Relaxed crystal structures

ZnGa2O4 (Imma), relaxed in r2SCAN+U:
{"group": "Imma", "cell": {"a": 5.811, "b": 5.934, "c": 8.328}, "sites": [["Zn", "4c", 0.25, 0.25, 0.25], ["Ga", "4a", 0, 0, 0], ["Ga", "4e", 0, 0.25, 0.6347], ["O", "8h", 0, 0.005, 0.2354], ["O", "8i", 0.2352, 0.25, 0.9979]]}
